Relaxed structures from a DFT study of Ru(C2H5)Cp adsorbed on Ru(10-15)

They can include metastable forms and reference structures, such as a clean host or a free molecule. Learned potentials proposed many of the starting structures, and made any amorphous part.

A slab (C7H10Ru81), relaxed in rev-vdW-DF2 with the first 40 atoms held:
98
Lattice="12.5651 0 0 -1.1695 10.7792 0 0 0 25" pbc="T T F"
Ru 6.883 0.747 6
Ru 6.591 3.442 6
Ru 6.299 6.136 6
Ru 6.006 8.831 6
Ru 0.308 0.034 6.134
Ru 0.016 2.728 6.134
Ru -0.276 5.423 6.134
Ru -0.569 8.118 6.134
Ru 4.544 1.856 6.803
Ru 4.252 4.551 6.803
Ru 3.96 7.246 6.803
Ru 3.667 9.941 6.803
Ru 10.535 1.143 6.937
Ru 10.242 3.838 6.937
Ru 9.95 6.533 6.937
Ru 9.657 9.227 6.937
Ru 2.498 0.271 7.607
Ru 2.205 2.966 7.607
Ru 1.913 5.661 7.607
Ru 1.621 8.355 7.607
Ru 8.196 2.252 7.741
Ru 7.903 4.947 7.741
Ru 7.611 7.642 7.741
Ru 7.318 10.337 7.741
Ru 0.159 1.381 8.411
Ru -0.134 4.075 8.411
Ru -0.426 6.77 8.411
Ru -0.718 9.465 8.411
Ru 6.149 0.667 8.544
Ru 5.857 3.362 8.544
Ru 5.564 6.057 8.544
Ru 5.272 8.752 8.544
Ru 10.385 2.49 9.214
Ru 10.092 5.185 9.214
Ru 9.8 7.88 9.214
Ru 9.508 10.574 9.214
Ru 3.81 1.777 9.348
Ru 3.518 4.471 9.348
Ru 3.225 7.166 9.348
Ru 2.933 9.861 9.348
Ru 8.347 0.905 10.007
Ru 8.048 3.596 10.007
Ru 7.753 6.296 10.035
Ru 7.464 8.993 10.006
Ru 1.773 0.194 10.111
Ru 1.478 2.886 10.113
Ru 1.179 5.582 10.123
Ru 0.889 8.275 10.12
Ru 6.001 2.011 10.797
Ru 5.713 4.715 10.8
Ru 5.422 7.399 10.805
Ru 5.121 10.104 10.798
Ru 11.963 1.298 10.94
Ru 11.682 3.997 10.947
Ru 11.4 6.69 10.923
Ru 11.098 9.384 10.944
Ru 3.924 0.429 11.636
Ru 3.63 3.118 11.643
Ru 3.336 5.815 11.624
Ru 3.045 8.51 11.646
Ru 9.622 2.406 11.739
Ru 9.347 5.021 11.732
Ru 9.046 7.876 11.736
Ru 8.747 10.492 11.738
Ru 1.569 1.534 12.319
Ru 1.317 4.194 12.316
Ru 1.014 6.929 12.311
Ru 0.735 9.664 12.31
Ru 7.548 0.821 12.474
Ru 7.243 3.474 12.476
Ru 6.653 8.941 12.477
Ru 6.975 6.208 12.636
Ru 11.902 2.64 13.087
Ru 11.027 10.753 13.088
Ru 5.3 1.937 13.229
Ru 4.958 4.588 13.229
Ru 11.577 5.356 13.15
Ru 4.665 7.365 13.231
Ru 11.318 8.05 13.156
Ru 4.426 10.022 13.23
Ru 9.265 6.474 13.776
H 6.444 6.19 14.415
C 7.535 6.2 14.936
C -0.091 5.999 15.081
C -0.12 7.472 15.051
H 7.729 4.035 15.216
H 0.774 8.088 15.156
H 0.821 5.427 15.253
C 11.156 5.55 15.439
C 11.123 7.895 15.403
H 7.413 7.123 15.531
C 10.298 6.712 15.665
H 10.925 4.551 15.811
C 7.541 4.944 15.81
H 10.871 8.887 15.777
H 6.574 4.805 16.326
H 9.545 6.726 16.455
H 8.318 5.005 16.588

A slab (C7H10Ru81), relaxed in rev-vdW-DF2 with the first 40 atoms held:
98
Lattice="12.5651 0 0 -1.1695 10.7792 0 0 0 25" pbc="T T F"
Ru 6.883 0.747 6
Ru 6.591 3.442 6
Ru 6.299 6.136 6
Ru 6.006 8.831 6
Ru 0.308 0.034 6.134
Ru 0.016 2.728 6.134
Ru -0.276 5.423 6.134
Ru -0.569 8.118 6.134
Ru 4.544 1.856 6.803
Ru 4.252 4.551 6.803
Ru 3.96 7.246 6.803
Ru 3.667 9.941 6.803
Ru 10.535 1.143 6.937
Ru 10.242 3.838 6.937
Ru 9.95 6.533 6.937
Ru 9.657 9.227 6.937
Ru 2.498 0.271 7.607
Ru 2.205 2.966 7.607
Ru 1.913 5.661 7.607
Ru 1.621 8.355 7.607
Ru 8.196 2.252 7.741
Ru 7.903 4.947 7.741
Ru 7.611 7.642 7.741
Ru 7.318 10.337 7.741
Ru 0.159 1.381 8.411
Ru -0.134 4.075 8.411
Ru -0.426 6.77 8.411
Ru -0.718 9.465 8.411
Ru 6.149 0.667 8.544
Ru 5.857 3.362 8.544
Ru 5.564 6.057 8.544
Ru 5.272 8.752 8.544
Ru 10.385 2.49 9.214
Ru 10.092 5.185 9.214
Ru 9.8 7.88 9.214
Ru 9.508 10.574 9.214
Ru 3.81 1.777 9.348
Ru 3.518 4.471 9.348
Ru 3.225 7.166 9.348
Ru 2.933 9.861 9.348
Ru 8.337 0.906 10.035
Ru 8.049 3.603 10.006
Ru 7.762 6.294 10.007
Ru 7.464 8.985 10.007
Ru 1.763 0.193 10.123
Ru 1.474 2.885 10.12
Ru 1.188 5.583 10.111
Ru 0.893 8.276 10.113
Ru 6.007 2.009 10.805
Ru 5.706 4.714 10.798
Ru 5.416 7.401 10.797
Ru 5.128 10.105 10.8
Ru 11.984 1.3 10.923
Ru 11.683 3.994 10.944
Ru 11.379 6.688 10.941
Ru 11.097 9.387 10.948
Ru 3.921 0.425 11.623
Ru 3.631 3.12 11.646
Ru 3.339 5.818 11.636
Ru 3.045 8.508 11.642
Ru 9.63 2.486 11.736
Ru 9.332 5.102 11.738
Ru 9.037 7.795 11.738
Ru 8.763 10.411 11.731
Ru 1.599 1.539 12.311
Ru 1.32 4.274 12.31
Ru 0.984 6.924 12.319
Ru 0.733 9.584 12.316
Ru 7.238 3.55 12.477
Ru 6.964 6.21 12.474
Ru 6.658 8.863 12.475
Ru 7.56 0.817 12.636
Ru 11.611 5.364 13.088
Ru 11.317 8.03 13.087
Ru 5.25 1.975 13.232
Ru 11.901 2.662 13.155
Ru 5.01 4.632 13.23
Ru 4.714 7.326 13.229
Ru 4.373 9.978 13.229
Ru 10.995 10.747 13.152
Ru 9.85 1.082 13.775
H 7.032 0.778 14.418
C 8.123 0.789 14.936
C 0.506 0.631 15.078
C 0.455 2.105 15.053
H 1.427 0.073 15.245
H 1.339 2.733 15.163
H 7.158 9.401 15.194
C 11.761 0.161 15.437
C 11.69 2.505 15.404
H 7.999 1.706 15.539
C 10.884 1.309 15.665
H 11.421 3.493 15.777
H 10.378 9.938 15.81
C 6.971 10.304 15.798
H 6.009 10.155 16.32
H 10.132 1.31 16.456
H 7.754 10.361 16.57

A slab (C7H10Ru81), relaxed in rev-vdW-DF2 with the first 40 atoms held:
98
Lattice="12.5651 0 0 -1.1695 10.7792 0 0 0 25" pbc="T T F"
Ru 6.883 0.747 6
Ru 6.591 3.442 6
Ru 6.299 6.136 6
Ru 6.006 8.831 6
Ru 0.308 0.034 6.134
Ru 0.016 2.728 6.134
Ru -0.276 5.423 6.134
Ru -0.569 8.118 6.134
Ru 4.544 1.856 6.803
Ru 4.252 4.551 6.803
Ru 3.96 7.246 6.803
Ru 3.667 9.941 6.803
Ru 10.535 1.143 6.937
Ru 10.242 3.838 6.937
Ru 9.95 6.533 6.937
Ru 9.657 9.227 6.937
Ru 2.498 0.271 7.607
Ru 2.205 2.966 7.607
Ru 1.913 5.661 7.607
Ru 1.621 8.355 7.607
Ru 8.196 2.252 7.741
Ru 7.903 4.947 7.741
Ru 7.611 7.642 7.741
Ru 7.318 10.337 7.741
Ru 0.159 1.381 8.411
Ru -0.134 4.075 8.411
Ru -0.426 6.77 8.411
Ru -0.718 9.465 8.411
Ru 6.149 0.667 8.544
Ru 5.857 3.362 8.544
Ru 5.564 6.057 8.544
Ru 5.272 8.752 8.544
Ru 10.385 2.49 9.214
Ru 10.092 5.185 9.214
Ru 9.8 7.88 9.214
Ru 9.508 10.574 9.214
Ru 3.81 1.777 9.348
Ru 3.518 4.471 9.348
Ru 3.225 7.166 9.348
Ru 2.933 9.861 9.348
Ru 8.342 0.908 10.007
Ru 8.058 3.601 10.007
Ru 7.755 6.292 10.005
Ru 7.451 8.99 10.018
Ru 1.76 0.184 10.125
Ru 1.476 2.884 10.111
Ru 1.188 5.576 10.109
Ru 0.885 8.275 10.125
Ru 5.989 2.026 10.796
Ru 5.715 4.71 10.799
Ru 5.42 7.405 10.803
Ru 5.124 10.098 10.762
Ru 11.978 1.296 10.945
Ru 11.673 3.991 10.944
Ru 11.405 6.683 10.933
Ru 11.12 9.382 10.928
Ru 3.906 0.45 11.631
Ru 3.633 3.119 11.646
Ru 3.041 8.494 11.631
Ru 9.627 2.403 11.732
Ru 9.338 5.111 11.736
Ru 3.35 5.823 11.656
Ru 9.047 7.75 11.733
Ru 8.749 10.543 11.74
Ru 1.593 1.553 12.332
Ru 1.288 4.225 12.323
Ru 1.038 6.891 12.325
Ru 0.725 9.62 12.326
Ru 7.544 0.83 12.482
Ru 7.264 3.539 12.464
Ru 6.958 6.192 12.484
Ru 6.71 8.924 12.584
Ru 11.906 2.66 13.083
Ru 11.625 5.348 13.084
Ru 11.245 8.016 13.119
Ru 10.954 10.731 13.101
Ru 5.015 4.632 13.222
Ru 4.276 10.008 13.236
Ru 5.297 1.979 13.268
Ru 4.709 7.293 13.252
Ru 9.051 9.078 13.834
C 7.889 0.498 14.59
C 6.986 9.798 14.615
H 8.664 1.204 14.903
C 6.493 0.69 14.999
H 11.568 8.147 14.994
C 5.703 9.162 15.014
H 0.213 0.015 15.151
C 10.624 8.79 15.255
H 7.852 9.473 15.311
C 4.745 10.188 15.327
H 6.129 1.637 15.44
H 5.661 8.15 15.437
H 3.83 10.039 15.902
C 11.168 10.069 15.892
H 10.143 8.136 16.007
H 10.38 10.616 16.43
H -0.562 9.874 16.589

A slab (C7H10Ru81), relaxed in rev-vdW-DF2 with the first 40 atoms held:
98
Lattice="12.5651 0 0 -1.1695 10.7792 0 0 0 25" pbc="T T F"
Ru 6.883 0.747 6
Ru 6.591 3.442 6
Ru 6.299 6.136 6
Ru 6.006 8.831 6
Ru 0.308 0.034 6.134
Ru 0.016 2.728 6.134
Ru -0.276 5.423 6.134
Ru -0.569 8.118 6.134
Ru 4.544 1.856 6.803
Ru 4.252 4.551 6.803
Ru 3.96 7.246 6.803
Ru 3.667 9.941 6.803
Ru 10.535 1.143 6.937
Ru 10.242 3.838 6.937
Ru 9.95 6.533 6.937
Ru 9.657 9.227 6.937
Ru 2.498 0.271 7.607
Ru 2.205 2.966 7.607
Ru 1.913 5.661 7.607
Ru 1.621 8.355 7.607
Ru 8.196 2.252 7.741
Ru 7.903 4.947 7.741
Ru 7.611 7.642 7.741
Ru 7.318 10.337 7.741
Ru 0.159 1.381 8.411
Ru -0.134 4.075 8.411
Ru -0.426 6.77 8.411
Ru -0.718 9.465 8.411
Ru 6.149 0.667 8.544
Ru 5.857 3.362 8.544
Ru 5.564 6.057 8.544
Ru 5.272 8.752 8.544
Ru 10.385 2.49 9.214
Ru 10.092 5.185 9.214
Ru 9.8 7.88 9.214
Ru 9.508 10.574 9.214
Ru 3.81 1.777 9.348
Ru 3.518 4.471 9.348
Ru 3.225 7.166 9.348
Ru 2.933 9.861 9.348
Ru 8.342 0.902 10.006
Ru 8.037 3.596 10.02
Ru 7.755 6.297 10.007
Ru 7.473 8.989 10.007
Ru 1.763 0.193 10.112
Ru 1.47 2.889 10.128
Ru 1.182 5.583 10.118
Ru 0.892 8.282 10.109
Ru 6.004 2.018 10.763
Ru 5.711 4.706 10.804
Ru 5.421 7.405 10.799
Ru 5.114 10.088 10.798
Ru 11.976 1.305 10.942
Ru 11.699 3.997 10.928
Ru 11.405 6.697 10.933
Ru 11.086 9.385 10.943
Ru 3.918 0.399 11.626
Ru 3.62 3.141 11.628
Ru 3.048 8.513 11.649
Ru 9.637 2.358 11.74
Ru 9.332 5.144 11.733
Ru 3.345 5.806 11.663
Ru 9.047 7.79 11.737
Ru 8.75 10.492 11.732
Ru 1.594 1.524 12.335
Ru 1.292 4.223 12.332
Ru 1.04 6.964 12.318
Ru 0.693 9.623 12.327
Ru 7.549 0.806 12.484
Ru 6.956 6.226 12.482
Ru 6.683 8.882 12.464
Ru 7.302 3.501 12.597
Ru 11.832 2.652 13.087
Ru 11.545 5.362 13.12
Ru 11.332 8.049 13.083
Ru 11.023 10.748 13.085
Ru 5.15 1.919 13.229
Ru 4.724 7.331 13.223
Ru 4.993 4.67 13.251
Ru 4.428 9.984 13.269
Ru 9.622 3.861 13.845
C 7.797 1.199 14.595
C 7.782 2.701 14.621
H 8.688 0.654 14.92
C 6.458 0.75 14.999
C 6.405 3.09 15.011
H 11.905 5.309 14.981
C 5.649 1.904 15.316
H 8.575 3.179 15.317
C 10.953 4.696 15.291
H 6.172 4.076 15.431
H 5.107 10.537 15.451
H 9.48 6.298 15.591
H 4.721 1.885 15.89
H 11.448 3.897 15.87
C 10.113 5.618 16.185
H 9.456 5.032 16.845
H 10.753 6.248 16.827
